Relaxed crystal structures

La2(HPO3)3 (Pnma), relaxed in r2SCAN:
{"group": "Pnma", "cell": {"a": 8.311, "b": 14.618, "c": 7.072}, "sites": [["La", "8d", 0.1997, 0.0732, 0.151], ["H", "4c", 0.378, 0.25, 0.5581], ["H", "8d", 0.1077, 0.1855, 0.7314], ["P", "4c", 0.4657, 0.25, 0.3881], ["P", "8d", 0.0495, 0.1023, 0.6638], ["O", "4c", 0.1463, 0.25, 0.0702], ["O", "8d", 0.0668, 0.0317, 0.8267], ["O", "8d", 0.0734, 0.6606, 0.787], ["O", "8d", 0.1253, 0.6129, 0.3887], ["O", "8d", 0.162, 0.0715, 0.5041]]}

Lu2(HPO3)3 (Pnma), relaxed in r2SCAN:
{"group": "Pnma", "cell": {"a": 7.767, "b": 14.073, "c": 6.724}, "sites": [["Lu", "8d", 0.187, 0.0773, 0.1366], ["H", "4c", 0.357, 0.25, 0.5692], ["H", "8d", 0.127, 0.188, 0.7103], ["P", "4c", 0.4494, 0.25, 0.3903], ["P", "8d", 0.0473, 0.1043, 0.6532], ["O", "4c", 0.1427, 0.25, 0.0709], ["O", "8d", 0.0485, 0.0386, 0.838], ["O", "8d", 0.0872, 0.6552, 0.7885], ["O", "8d", 0.1349, 0.6266, 0.4049], ["O", "8d", 0.1615, 0.0582, 0.4927]]}

Lu2H3As3O9 (Pnma), relaxed in r2SCAN:
{"group": "Pnma", "cell": {"a": 7.922, "b": 14.507, "c": 6.926}, "sites": [["Lu", "8d", 0.1764, 0.0748, 0.129], ["H", "4c", 0.3219, 0.25, 0.5509], ["H", "8d", 0.1244, 0.195, 0.6995], ["As", "4c", 0.4301, 0.25, 0.3722], ["As", "8d", 0.0378, 0.1069, 0.6492], ["O", "4c", 0.1375, 0.25, 0.0816], ["O", "8d", 0.0338, 0.0409, 0.8514], ["O", "8d", 0.0899, 0.6452, 0.7681], ["O", "8d", 0.1638, 0.6298, 0.3955], ["O", "8d", 0.1595, 0.051, 0.4847]]}

Ac2H3As3O9 (Pnma), relaxed in r2SCAN:
{"group": "Pnma", "cell": {"a": 8.66, "b": 15.3, "c": 7.394}, "sites": [["Ac", "8d", 0.1971, 0.0688, 0.1528], ["H", "4c", 0.3478, 0.25, 0.5445], ["H", "8d", 0.1023, 0.1921, 0.7404], ["As", "4c", 0.4548, 0.25, 0.3826], ["As", "8d", 0.0464, 0.1058, 0.6695], ["O", "4c", 0.1417, 0.25, 0.0569], ["O", "8d", 0.0678, 0.0293, 0.8353], ["O", "8d", 0.0715, 0.6559, 0.7694], ["O", "8d", 0.1417, 0.6085, 0.3762], ["O", "8d", 0.1641, 0.0724, 0.5014]]}

Ac2Sb3O9H3 (Pnma), relaxed in r2SCAN:
{"group": "Pnma", "cell": {"a": 7.233, "b": 18.314, "c": 7.469}, "sites": [["Ac", "8d", 0.2339, 0.0622, 0.1461], ["H", "4c", 0.4221, 0.25, 0.5648], ["H", "8d", 0.1077, 0.2061, 0.6295], ["Sb", "4c", 0.4574, 0.25, 0.3378], ["Sb", "8d", 0.0856, 0.116, 0.6853], ["O", "4c", 0.2287, 0.25, 0.1943], ["O", "8d", 0.0474, 0.0327, 0.8362], ["O", "8d", 0.0383, 0.6454, 0.8142], ["O", "8d", 0.1872, 0.6318, 0.3397], ["O", "8d", 0.1311, 0.06, 0.4777]]}

La2Sb3O9H3 (Pnma), relaxed in r2SCAN:
{"group": "Pnma", "cell": {"a": 7.143, "b": 18.005, "c": 7.273}, "sites": [["La", "8d", 0.2284, 0.0609, 0.1485], ["H", "4c", 0.4239, 0.25, 0.5701], ["H", "8d", 0.1139, 0.2061, 0.6169], ["Sb", "4c", 0.4594, 0.25, 0.3373], ["Sb", "8d", 0.0874, 0.1155, 0.6816], ["O", "4c", 0.2317, 0.25, 0.1887], ["O", "8d", 0.0467, 0.0316, 0.8375], ["O", "8d", 0.0368, 0.6432, 0.809], ["O", "8d", 0.1877, 0.6325, 0.3475], ["O", "8d", 0.1413, 0.0557, 0.4754]]}

Sc2H3As3O9 (Pnma), relaxed in r2SCAN:
{"group": "Pnma", "cell": {"a": 7.7, "b": 13.004, "c": 8.693}, "sites": [["Sc", "8d", 0.1777, 0.081, 0.0565], ["H", "4c", 0.1853, 0.25, 0.4684], ["H", "8d", 0.1065, 0.1949, 0.7388], ["As", "4c", 0.3234, 0.25, 0.3469], ["As", "8d", 0.0258, 0.096, 0.6932], ["O", "4c", 0.0215, 0.25, 0.0659], ["O", "8d", 0.0062, 0.0304, 0.8624], ["O", "8d", 0.2008, 0.6438, 0.7398], ["O", "8d", 0.169, 0.6273, 0.3797], ["O", "8d", 0.1572, 0.04, 0.5666]]}

Sc2(HPO3)3 (Pnma), relaxed in r2SCAN:
{"group": "Pnma", "cell": {"a": 7.512, "b": 12.766, "c": 8.322}, "sites": [["Sc", "8d", 0.1802, 0.0831, 0.0619], ["H", "4c", 0.2167, 0.25, 0.4772], ["H", "8d", 0.1042, 0.1889, 0.7355], ["P", "4c", 0.3391, 0.25, 0.3508], ["P", "8d", 0.0247, 0.0955, 0.6945], ["O", "4c", 0.0271, 0.25, 0.0726], ["O", "8d", 0.0026, 0.0377, 0.8577], ["O", "8d", 0.1927, 0.6504, 0.7537], ["O", "8d", 0.1527, 0.6245, 0.3819], ["O", "8d", 0.15, 0.0383, 0.5835]]}
